Relaxed structures from a DFT study of AlMe2Cl adsorbed on GaN(10-10), with one F on each top Ga and one H on each top N

They can include metastable forms and reference structures, such as a clean host or a free molecule. Learned potentials proposed many of the starting structures, and made any amorphous part.

A slab (AlC2ClF12Ga48H18N48), relaxed in r2SCAN+rVV10 with the first 60 atoms held:
130
Lattice="10.8451 0 0 -4.9375 9.0948 0 0 0 33" pbc="T T F"
F 1.775 0.061 5
F 4.566 1.577 5.001
F 7.358 3.093 5.001
F -0.695 4.609 5
F 2.098 6.124 5
F 4.889 7.641 5
H 8.356 1.256 5.646
H 0.303 2.772 5.646
H 3.095 4.287 5.646
H 5.887 5.803 5.646
H -2.166 7.319 5.646
H 0.626 8.835 5.646
Ga 1.409 0.735 6.594
N 8.537 0.923 6.599
Ga 4.201 2.25 6.594
N 0.484 2.439 6.599
Ga 6.993 3.766 6.594
N 3.276 3.954 6.599
Ga -1.06 5.282 6.594
N 6.068 5.47 6.599
Ga 1.732 6.798 6.594
N -1.985 6.986 6.599
Ga 4.524 8.314 6.594
N 0.807 8.502 6.599
Ga 6.811 0.772 7.478
N 3.098 0.953 7.52
Ga -1.242 2.288 7.478
N 5.89 2.469 7.52
Ga 1.55 3.803 7.478
N -2.163 3.984 7.52
Ga 4.343 5.319 7.478
N 0.629 5.5 7.52
Ga -3.711 6.835 7.478
N 3.421 7.016 7.52
Ga -0.918 8.351 7.478
N -4.632 8.532 7.52
Ga 0 0 9.345
N 7.122 0.199 9.311
Ga 2.792 1.516 9.345
N -0.931 1.714 9.311
Ga 5.585 3.031 9.345
N 1.862 3.23 9.311
Ga -2.469 4.547 9.345
N 4.654 4.746 9.312
Ga 0.324 6.063 9.345
N -3.399 6.262 9.311
Ga 3.116 7.579 9.345
N -0.607 7.777 9.311
Ga 5.423 0 10.237
Ga 8.214 1.516 10.238
Ga 0.162 3.032 10.237
Ga 2.954 4.548 10.237
Ga 5.746 6.063 10.238
Ga -2.307 7.579 10.237
N 1.7 0.198 10.264
N 4.492 1.714 10.264
N 7.284 3.23 10.265
N -0.769 4.745 10.264
N 2.023 6.261 10.264
N 4.816 7.777 10.264
Ga 1.395 0.757 12.095
N 8.519 0.954 12.068
Ga 4.188 2.274 12.098
N 0.466 2.471 12.068
Ga 6.981 3.792 12.096
N 3.258 3.987 12.069
Ga -1.073 5.304 12.097
N 6.053 5.505 12.068
Ga 1.718 6.822 12.095
N -2 7.018 12.071
Ga 4.513 8.337 12.095
N 0.787 8.535 12.072
Ga 6.82 0.762 12.98
N 3.095 0.954 13.019
Ga -1.236 2.276 12.986
N 5.891 2.474 13.021
Ga 1.558 3.789 12.988
N -2.166 3.988 13.021
Ga 4.351 5.308 12.983
N 0.628 5.505 13.021
Ga -3.701 6.823 12.992
N 3.417 7.02 13.02
Ga -0.915 8.336 12.989
N 6.21 8.534 13.017
N 7.121 0.193 14.812
N 9.913 1.705 14.804
N 1.863 3.222 14.812
N 4.66 4.749 14.804
N -3.389 6.263 14.814
N -0.6 7.776 14.829
Ga 10.834 0.01 14.852
Ga 2.773 1.523 14.854
Ga 5.585 3.061 14.853
Ga -2.474 4.565 14.858
Ga 0.314 6.07 14.854
Ga 3.112 7.591 14.851
Ga 5.415 0.019 15.668
N 1.708 0.154 15.722
Ga 8.232 1.495 15.737
N 4.505 1.704 15.701
Ga 0.172 3.003 15.735
N 7.31 3.195 15.736
Ga 2.972 4.521 15.726
N -0.744 4.703 15.717
Ga 5.763 6.043 15.734
N 2.039 6.231 15.728
N 4.832 7.738 15.723
Ga -2.296 7.558 15.773
H 1.576 0.486 16.685
H 4.308 1.967 16.677
H 7.121 3.504 16.697
H -0.934 5.042 16.666
H 1.891 6.507 16.702
H 4.657 8.077 16.675
F 8.601 0.721 17.291
F 0.473 2.342 17.339
F 3.328 3.937 17.347
F 6.134 5.39 17.331
F -1.843 6.741 17.279
F 0.883 8.581 17.4
H 5.734 2.796 18.218
Cl 3.222 0.592 18.532
H 7.263 2.063 18.787
C 6.182 2.105 18.942
Al 5.348 0.335 19.026
H 6.027 2.6 19.908
H 0.274 7.122 20.104
C 0.8 8.053 20.332
H 1.869 7.827 20.382
H 0.493 8.35 21.338

A slab (AlC2ClF12Ga48H18N48), relaxed in r2SCAN+rVV10 with the first 60 atoms held:
130
Lattice="10.8451 0 0 -4.9375 9.0948 0 0 0 33" pbc="T T F"
F 1.775 0.061 5
F 4.566 1.577 5.001
F 7.358 3.093 5.001
F -0.695 4.609 5
F 2.098 6.124 5
F 4.889 7.641 5
H 8.356 1.256 5.646
H 0.303 2.772 5.646
H 3.095 4.287 5.646
H 5.887 5.803 5.646
H -2.166 7.319 5.646
H 0.626 8.835 5.646
Ga 1.409 0.735 6.594
N 8.537 0.923 6.599
Ga 4.201 2.25 6.594
N 0.484 2.439 6.599
Ga 6.993 3.766 6.594
N 3.276 3.954 6.599
Ga -1.06 5.282 6.594
N 6.068 5.47 6.599
Ga 1.732 6.798 6.594
N -1.985 6.986 6.599
Ga 4.524 8.314 6.594
N 0.807 8.502 6.599
Ga 6.811 0.772 7.478
N 3.098 0.953 7.52
Ga -1.242 2.288 7.478
N 5.89 2.469 7.52
Ga 1.55 3.803 7.478
N -2.163 3.984 7.52
Ga 4.343 5.319 7.478
N 0.629 5.5 7.52
Ga -3.711 6.835 7.478
N 3.421 7.016 7.52
Ga -0.918 8.351 7.478
N -4.632 8.532 7.52
Ga 0 0 9.345
N 7.122 0.199 9.311
Ga 2.792 1.516 9.345
N -0.931 1.714 9.311
Ga 5.585 3.031 9.345
N 1.862 3.23 9.311
Ga -2.469 4.547 9.345
N 4.654 4.746 9.312
Ga 0.324 6.063 9.345
N -3.399 6.262 9.311
Ga 3.116 7.579 9.345
N -0.607 7.777 9.311
Ga 5.423 0 10.237
Ga 8.214 1.516 10.238
Ga 0.162 3.032 10.237
Ga 2.954 4.548 10.237
Ga 5.746 6.063 10.238
Ga -2.307 7.579 10.237
N 1.7 0.198 10.264
N 4.492 1.714 10.264
N 7.284 3.23 10.265
N -0.769 4.745 10.264
N 2.023 6.261 10.264
N 4.816 7.777 10.264
Ga 1.396 0.757 12.095
N 8.519 0.956 12.069
Ga 4.188 2.275 12.095
N 0.467 2.471 12.068
Ga 6.982 3.789 12.097
N 3.259 3.989 12.072
Ga -1.075 5.306 12.095
N 6.049 5.501 12.072
Ga 1.719 6.821 12.098
N -2.006 7.018 12.068
Ga 4.513 8.338 12.095
N 0.79 8.534 12.069
Ga 6.819 0.758 12.988
N 3.097 0.958 13.02
Ga -1.235 2.276 12.986
N 5.886 2.472 13.022
Ga 1.554 3.791 12.98
N -2.164 3.989 13.02
Ga 4.353 5.308 12.989
N 0.624 5.502 13.021
Ga 7.14 6.821 12.992
N 3.422 7.019 13.019
Ga -0.914 8.337 12.983
N -4.632 8.536 13.017
N 7.128 0.193 14.812
N -0.922 1.711 14.805
N 1.867 3.228 14.813
N 4.651 4.739 14.83
N 7.439 6.254 14.813
N -0.613 7.774 14.804
Ga -0.003 0.015 14.851
Ga 2.784 1.526 14.851
Ga 5.584 3.044 14.854
Ga 8.364 4.561 14.856
Ga 0.298 6.079 14.854
Ga 3.12 7.599 14.854
N 1.723 0.163 15.723
Ga 8.233 1.492 15.734
N 4.508 1.685 15.729
Ga 0.169 3.006 15.739
N 7.306 3.186 15.716
Ga 2.942 4.564 15.668
N -0.755 4.705 15.736
N 2.025 6.245 15.702
Ga -2.299 7.554 15.735
N 4.848 7.747 15.721
Ga 0.498 9.066 15.727
Ga 5.758 6.043 15.773
H 1.534 0.497 16.674
H 4.357 1.959 16.702
H 7.127 3.531 16.666
H -0.92 5.033 16.695
H 1.914 6.556 16.677
H 4.641 8.039 16.685
F 8.622 0.877 17.338
F 0.622 2.272 17.29
F 6.202 5.218 17.278
F -1.952 6.886 17.331
F 0.795 8.448 17.347
F 3.167 3.93 17.399
H 0.455 5.848 18.227
Cl 3.664 6.71 18.531
H 0.214 4.152 18.741
C 0.776 5.07 18.929
Al 2.711 4.792 19.023
H 0.439 5.441 19.904
H 4.716 3.664 20.117
C 3.647 3.719 20.337
H 3.265 2.695 20.385
H 3.553 4.138 21.342

A slab (AlC2ClF12Ga48H18N48), relaxed in r2SCAN+rVV10 with the first 60 atoms held:
130
Lattice="10.8451 0 0 -4.9375 9.0948 0 0 0 33" pbc="T T F"
F 1.775 0.061 5
F 4.566 1.577 5.001
F 7.358 3.093 5.001
F -0.695 4.609 5
F 2.098 6.124 5
F 4.889 7.641 5
H 8.356 1.256 5.646
H 0.303 2.772 5.646
H 3.095 4.287 5.646
H 5.887 5.803 5.646
H -2.166 7.319 5.646
H 0.626 8.835 5.646
Ga 1.409 0.735 6.594
N 8.537 0.923 6.599
Ga 4.201 2.25 6.594
N 0.484 2.439 6.599
Ga 6.993 3.766 6.594
N 3.276 3.954 6.599
Ga -1.06 5.282 6.594
N 6.068 5.47 6.599
Ga 1.732 6.798 6.594
N -1.985 6.986 6.599
Ga 4.524 8.314 6.594
N 0.807 8.502 6.599
Ga 6.811 0.772 7.478
N 3.098 0.953 7.52
Ga -1.242 2.288 7.478
N 5.89 2.469 7.52
Ga 1.55 3.803 7.478
N -2.163 3.984 7.52
Ga 4.343 5.319 7.478
N 0.629 5.5 7.52
Ga -3.711 6.835 7.478
N 3.421 7.016 7.52
Ga -0.918 8.351 7.478
N -4.632 8.532 7.52
Ga 0 0 9.345
N 7.122 0.199 9.311
Ga 2.792 1.516 9.345
N -0.931 1.714 9.311
Ga 5.585 3.031 9.345
N 1.862 3.23 9.311
Ga -2.469 4.547 9.345
N 4.654 4.746 9.312
Ga 0.324 6.063 9.345
N -3.399 6.262 9.311
Ga 3.116 7.579 9.345
N -0.607 7.777 9.311
Ga 5.423 0 10.237
Ga 8.214 1.516 10.238
Ga 0.162 3.032 10.237
Ga 2.954 4.548 10.237
Ga 5.746 6.063 10.238
Ga -2.307 7.579 10.237
N 1.7 0.198 10.264
N 4.492 1.714 10.264
N 7.284 3.23 10.265
N -0.769 4.745 10.264
N 2.023 6.261 10.264
N 4.816 7.777 10.264
Ga 1.396 0.758 12.098
N 8.516 0.955 12.068
Ga 4.19 2.275 12.095
N 0.466 2.471 12.069
Ga 6.98 3.789 12.096
N 3.258 3.988 12.068
Ga -1.073 5.307 12.095
N 6.051 5.502 12.068
Ga 1.721 6.821 12.097
N -2.002 7.021 12.072
Ga 4.509 8.338 12.095
N 0.789 8.532 12.071
Ga 6.816 0.758 12.992
N 3.099 0.956 13.019
Ga 9.608 2.274 12.983
N 5.89 2.472 13.017
Ga 1.559 3.789 12.988
N -2.164 3.99 13.02
Ga 4.349 5.308 12.986
N 0.625 5.503 13.021
Ga 7.138 6.823 12.98
N 3.42 7.021 13.021
Ga -0.908 8.34 12.989
N 6.208 8.534 13.021
N 7.116 0.191 14.813
N 9.908 1.711 14.804
N 1.867 3.225 14.811
N 4.662 4.742 14.805
N -3.394 6.26 14.812
N -0.609 7.771 14.83
Ga 10.82 0.016 14.854
Ga 2.797 1.536 14.854
Ga 5.581 3.046 14.852
Ga 8.369 4.557 14.851
Ga 0.323 6.076 14.854
Ga 3.104 7.593 14.857
N 1.702 0.182 15.702
Ga 8.222 1.491 15.734
N 4.525 1.684 15.722
Ga 0.175 3.003 15.726
N 7.307 3.195 15.723
Ga 2.972 4.524 15.734
N -0.752 4.716 15.728
Ga 5.754 6.037 15.738
N 2.046 6.218 15.716
Ga -2.319 7.596 15.667
N 4.83 7.737 15.736
Ga 0.497 9.074 15.773
H 1.591 0.491 16.677
H 4.317 1.975 16.685
H 7.118 3.528 16.674
H -0.903 4.99 16.702
H 1.866 6.563 16.666
H 4.67 8.064 16.697
F 8.567 0.824 17.331
F 0.471 2.386 17.347
F 3.363 3.91 17.338
F 6.205 5.306 17.291
F 0.938 8.249 17.279
F -2.096 6.962 17.399
H -4.815 8.884 18.234
Cl 3.336 0.649 18.532
H 5.79 7.187 18.744
C 6.354 8.104 18.931
Al -2.555 7.824 19.022
H 6.024 8.471 19.91
H -0.556 6.681 20.119
C -1.625 6.749 20.337
H -2.018 5.729 20.388
H -1.716 7.172 21.341

A slab (AlC2ClF12Ga48H18N48), relaxed in r2SCAN+rVV10 with the first 60 atoms held:
130
Lattice="10.8451 0 0 -4.9375 9.0948 0 0 0 33" pbc="T T F"
F 1.775 0.061 5
F 4.566 1.577 5.001
F 7.358 3.093 5.001
F -0.695 4.609 5
F 2.098 6.124 5
F 4.889 7.641 5
H 8.356 1.256 5.646
H 0.303 2.772 5.646
H 3.095 4.287 5.646
H 5.887 5.803 5.646
H -2.166 7.319 5.646
H 0.626 8.835 5.646
Ga 1.409 0.735 6.594
N 8.537 0.923 6.599
Ga 4.201 2.25 6.594
N 0.484 2.439 6.599
Ga 6.993 3.766 6.594
N 3.276 3.954 6.599
Ga -1.06 5.282 6.594
N 6.068 5.47 6.599
Ga 1.732 6.798 6.594
N -1.985 6.986 6.599
Ga 4.524 8.314 6.594
N 0.807 8.502 6.599
Ga 6.811 0.772 7.478
N 3.098 0.953 7.52
Ga -1.242 2.288 7.478
N 5.89 2.469 7.52
Ga 1.55 3.803 7.478
N -2.163 3.984 7.52
Ga 4.343 5.319 7.478
N 0.629 5.5 7.52
Ga -3.711 6.835 7.478
N 3.421 7.016 7.52
Ga -0.918 8.351 7.478
N -4.632 8.532 7.52
Ga 0 0 9.345
N 7.122 0.199 9.311
Ga 2.792 1.516 9.345
N -0.931 1.714 9.311
Ga 5.585 3.031 9.345
N 1.862 3.23 9.311
Ga -2.469 4.547 9.345
N 4.654 4.746 9.312
Ga 0.324 6.063 9.345
N -3.399 6.262 9.311
Ga 3.116 7.579 9.345
N -0.607 7.777 9.311
Ga 5.423 0 10.237
Ga 8.214 1.516 10.238
Ga 0.162 3.032 10.237
Ga 2.954 4.548 10.237
Ga 5.746 6.063 10.238
Ga -2.307 7.579 10.237
N 1.7 0.198 10.264
N 4.492 1.714 10.264
N 7.284 3.23 10.265
N -0.769 4.745 10.264
N 2.023 6.261 10.264
N 4.816 7.777 10.264
Ga 1.396 0.758 12.098
N 8.516 0.955 12.068
Ga 4.19 2.275 12.095
N 0.466 2.471 12.069
Ga 6.98 3.789 12.096
N 3.258 3.987 12.068
Ga -1.073 5.306 12.095
N 6.051 5.502 12.068
Ga 1.721 6.821 12.097
N -2.002 7.02 12.071
Ga 4.509 8.338 12.095
N 0.789 8.532 12.071
Ga 6.816 0.757 12.992
N 3.099 0.955 13.019
Ga 9.608 2.274 12.983
N 5.89 2.472 13.017
Ga 1.559 3.789 12.988
N -2.164 3.99 13.02
Ga 4.349 5.307 12.986
N 0.626 5.503 13.021
Ga 7.138 6.822 12.98
N 3.42 7.02 13.021
Ga -0.908 8.34 12.988
N 6.209 8.534 13.021
N 7.117 0.191 14.813
N 9.909 1.711 14.804
N 1.868 3.225 14.812
N 4.663 4.742 14.805
N -3.393 6.259 14.812
N -0.609 7.77 14.829
Ga 10.82 0.015 14.854
Ga 2.797 1.535 14.854
Ga 5.582 3.046 14.852
Ga 8.369 4.557 14.851
Ga 0.324 6.075 14.854
Ga 3.104 7.593 14.857
N 1.702 0.181 15.702
Ga 8.223 1.49 15.735
N 4.525 1.683 15.721
Ga 0.175 3.002 15.726
N 7.308 3.195 15.723
Ga 2.973 4.523 15.734
N -0.751 4.716 15.728
Ga 5.755 6.037 15.738
N 2.046 6.217 15.716
Ga -2.318 7.596 15.667
N 4.831 7.736 15.737
Ga 0.497 9.074 15.772
H 1.591 0.49 16.678
H 4.318 1.975 16.685
H 7.119 3.528 16.674
H -0.902 4.99 16.702
H 1.866 6.562 16.666
H 4.67 8.064 16.697
F 8.569 0.823 17.331
F 0.472 2.386 17.347
F 3.363 3.91 17.338
F 6.206 5.304 17.29
F 0.938 8.249 17.278
F -2.093 6.959 17.397
H -4.812 8.863 18.244
Cl 3.336 0.646 18.53
H 5.805 7.165 18.758
C 6.364 8.086 18.943
Al -2.544 7.817 19.024
H 6.034 8.453 19.922
H -0.532 6.68 20.104
C -1.6 6.74 20.329
H -1.988 5.718 20.376
H -1.687 7.156 21.336

A slab (AlC2ClF12Ga48H18N48), relaxed in r2SCAN+rVV10 with the first 60 atoms held:
130
Lattice="10.8451 0 0 -4.9375 9.0948 0 0 0 33" pbc="T T F"
F 1.775 0.061 5
F 4.566 1.577 5.001
F 7.358 3.093 5.001
F -0.695 4.609 5
F 2.098 6.124 5
F 4.889 7.641 5
H 8.356 1.256 5.646
H 0.303 2.772 5.646
H 3.095 4.287 5.646
H 5.887 5.803 5.646
H -2.166 7.319 5.646
H 0.626 8.835 5.646
Ga 1.409 0.735 6.594
N 8.537 0.923 6.599
Ga 4.201 2.25 6.594
N 0.484 2.439 6.599
Ga 6.993 3.766 6.594
N 3.276 3.954 6.599
Ga -1.06 5.282 6.594
N 6.068 5.47 6.599
Ga 1.732 6.798 6.594
N -1.985 6.986 6.599
Ga 4.524 8.314 6.594
N 0.807 8.502 6.599
Ga 6.811 0.772 7.478
N 3.098 0.953 7.52
Ga -1.242 2.288 7.478
N 5.89 2.469 7.52
Ga 1.55 3.803 7.478
N -2.163 3.984 7.52
Ga 4.343 5.319 7.478
N 0.629 5.5 7.52
Ga -3.711 6.835 7.478
N 3.421 7.016 7.52
Ga -0.918 8.351 7.478
N -4.632 8.532 7.52
Ga 0 0 9.345
N 7.122 0.199 9.311
Ga 2.792 1.516 9.345
N -0.931 1.714 9.311
Ga 5.585 3.031 9.345
N 1.862 3.23 9.311
Ga -2.469 4.547 9.345
N 4.654 4.746 9.312
Ga 0.324 6.063 9.345
N -3.399 6.262 9.311
Ga 3.116 7.579 9.345
N -0.607 7.777 9.311
Ga 5.423 0 10.237
Ga 8.214 1.516 10.238
Ga 0.162 3.032 10.237
Ga 2.954 4.548 10.237
Ga 5.746 6.063 10.238
Ga -2.307 7.579 10.237
N 1.7 0.198 10.264
N 4.492 1.714 10.264
N 7.284 3.23 10.265
N -0.769 4.745 10.264
N 2.023 6.261 10.264
N 4.816 7.777 10.264
Ga 1.396 0.758 12.093
N 8.515 0.954 12.069
Ga 4.19 2.274 12.093
N 0.465 2.472 12.07
Ga 6.977 3.793 12.095
N 3.262 3.989 12.069
Ga -1.074 5.307 12.095
N 6.053 5.508 12.075
Ga 1.718 6.825 12.094
N -2.002 7.018 12.069
Ga 4.509 8.335 12.094
N 0.783 8.534 12.075
Ga 6.815 0.758 12.988
N 3.1 0.953 13.008
Ga 9.605 2.277 12.983
N 5.889 2.474 13.022
Ga 1.558 3.796 12.981
N 8.676 3.99 13.018
Ga 4.351 5.31 12.989
N 0.627 5.508 13.015
Ga -3.693 6.824 13.001
N 3.416 7.021 13.024
Ga -0.919 8.329 13.004
N 6.211 8.531 13.009
Ga 10.835 0.014 14.831
N 7.117 0.195 14.818
Ga 2.784 1.532 14.829
N 9.907 1.705 14.804
N 1.873 3.232 14.8
Ga 8.363 4.562 14.849
N 4.659 4.749 14.818
Ga 0.317 6.077 14.847
N -3.381 6.272 14.832
N -0.626 7.765 14.839
Ga 5.575 3.051 14.853
Ga 3.102 7.594 14.857
N 1.705 0.188 15.693
Ga 8.226 1.496 15.739
N 4.503 1.688 15.717
Ga 0.184 2.991 15.711
N 7.298 3.198 15.735
Ga 2.962 4.527 15.738
N -0.744 4.69 15.682
Ga 5.76 6.053 15.724
N 2.039 6.231 15.731
N 4.831 7.751 15.721
Ga 0.486 9.08 15.722
Ga -2.304 7.565 15.854
H 1.506 0.559 16.627
H 4.319 2.02 16.669
H 7.147 3.517 16.698
H -0.823 4.928 16.67
H 1.838 6.506 16.699
H 4.653 8.089 16.672
F 8.572 0.783 17.324
F 0.58 2.305 17.298
F 3.377 3.858 17.325
F 6.175 5.49 17.359
F 0.752 8.484 17.379
C -2.063 7.152 17.782
H -2.423 6.121 17.898
H -1.005 7.367 17.97
F 0.43 5.544 18.172
H -2.685 7.788 18.411
Cl -2.005 3.829 18.962
Al -0.849 5.589 19.263
H -0.223 7.471 20.831
C -0.747 6.52 20.939
H -1.741 6.722 21.343
H -0.21 5.926 21.682

A slab (AlC2ClF12Ga48H18N48), relaxed in r2SCAN+rVV10 with the first 60 atoms held:
130
Lattice="10.8451 0 0 -4.9375 9.0948 0 0 0 33" pbc="T T F"
F 1.775 0.061 5
F 4.566 1.577 5.001
F 7.358 3.093 5.001
F -0.695 4.609 5
F 2.098 6.124 5
F 4.889 7.641 5
H 8.356 1.256 5.646
H 0.303 2.772 5.646
H 3.095 4.287 5.646
H 5.887 5.803 5.646
H -2.166 7.319 5.646
H 0.626 8.835 5.646
Ga 1.409 0.735 6.594
N 8.537 0.923 6.599
Ga 4.201 2.25 6.594
N 0.484 2.439 6.599
Ga 6.993 3.766 6.594
N 3.276 3.954 6.599
Ga -1.06 5.282 6.594
N 6.068 5.47 6.599
Ga 1.732 6.798 6.594
N -1.985 6.986 6.599
Ga 4.524 8.314 6.594
N 0.807 8.502 6.599
Ga 6.811 0.772 7.478
N 3.098 0.953 7.52
Ga -1.242 2.288 7.478
N 5.89 2.469 7.52
Ga 1.55 3.803 7.478
N -2.163 3.984 7.52
Ga 4.343 5.319 7.478
N 0.629 5.5 7.52
Ga -3.711 6.835 7.478
N 3.421 7.016 7.52
Ga -0.918 8.351 7.478
N -4.632 8.532 7.52
Ga 0 0 9.345
N 7.122 0.199 9.311
Ga 2.792 1.516 9.345
N -0.931 1.714 9.311
Ga 5.585 3.031 9.345
N 1.862 3.23 9.311
Ga -2.469 4.547 9.345
N 4.654 4.746 9.312
Ga 0.324 6.063 9.345
N -3.399 6.262 9.311
Ga 3.116 7.579 9.345
N -0.607 7.777 9.311
Ga 5.423 0 10.237
Ga 8.214 1.516 10.238
Ga 0.162 3.032 10.237
Ga 2.954 4.548 10.237
Ga 5.746 6.063 10.238
Ga -2.307 7.579 10.237
N 1.7 0.198 10.264
N 4.492 1.714 10.264
N 7.284 3.23 10.265
N -0.769 4.745 10.264
N 2.023 6.261 10.264
N 4.816 7.777 10.264
Ga 1.398 0.757 12.094
N 8.519 0.954 12.067
Ga 4.185 2.272 12.091
N 0.468 2.472 12.067
Ga 6.981 3.793 12.097
N 3.26 3.989 12.071
Ga -1.072 5.31 12.094
N 6.058 5.51 12.083
Ga 1.714 6.822 12.095
N -2.005 7.019 12.076
Ga 4.513 8.335 12.092
N 0.781 8.531 12.07
Ga 6.812 0.759 12.976
N 3.098 0.958 13.012
Ga -1.238 2.283 12.977
N 5.883 2.473 13.011
Ga 1.555 3.796 12.985
N -2.165 3.998 13.018
Ga 4.353 5.303 12.984
N 0.623 5.507 13.025
Ga -3.685 6.823 13.021
N 3.421 7.013 13.012
Ga -0.92 8.334 13.008
N 6.214 8.525 13.009
Ga -0.004 0.026 14.825
N 7.115 0.189 14.795
Ga 2.781 1.53 14.84
N -0.925 1.714 14.79
Ga 5.578 3.024 14.847
N 1.871 3.235 14.805
N 4.665 4.737 14.83
Ga 3.093 7.597 14.833
N -0.63 7.774 14.831
Ga -2.465 4.556 14.861
Ga 0.301 6.09 14.857
N -3.377 6.267 14.885
N 1.694 0.197 15.688
Ga 8.236 1.472 15.707
N 4.5 1.678 15.725
Ga 0.179 3.001 15.721
N 7.313 3.167 15.667
Ga 2.95 4.537 15.731
N -0.741 4.707 15.729
Ga 5.742 6.074 15.67
N 2.036 6.239 15.714
N 4.824 7.756 15.704
Ga 0.493 9.071 15.729
Ga -2.276 7.582 15.918
H 1.501 0.555 16.629
H 4.37 2.007 16.689
H 7.206 3.386 16.66
H -0.95 4.938 16.704
H 1.869 6.573 16.669
H 4.641 8.099 16.653
F 8.643 0.772 17.282
F 0.55 2.353 17.325
F 0.886 8.372 17.313
F 3.285 3.996 17.375
F 5.87 5.61 17.498
C -2.005 7.457 17.845
F 8.197 4.567 17.988
H -1.354 6.654 18.181
H -1.558 8.401 18.165
H -2.967 7.353 18.35
Cl 5.91 2.687 18.66
Al 6.715 4.673 18.817
H 6.931 6.647 20.441
C 6.551 5.624 20.481
H 5.505 5.675 20.791
H 7.094 5.109 21.277

The free adsorbate (AlC2ClH6), relaxed in r2SCAN+rVV10:
10
AlC2ClH6
Al 0.281 0.495 -0.122
C 1.311 -0.898 0.744
H 2.047 -1.317 0.05
H 0.694 -1.724 1.103
H 1.88 -0.505 1.59
C -1.587 0.413 -0.628
H -2.002 -0.594 -0.56
H -1.742 0.779 -1.645
H -2.185 1.058 0.023
Cl 1.301 2.293 -0.555
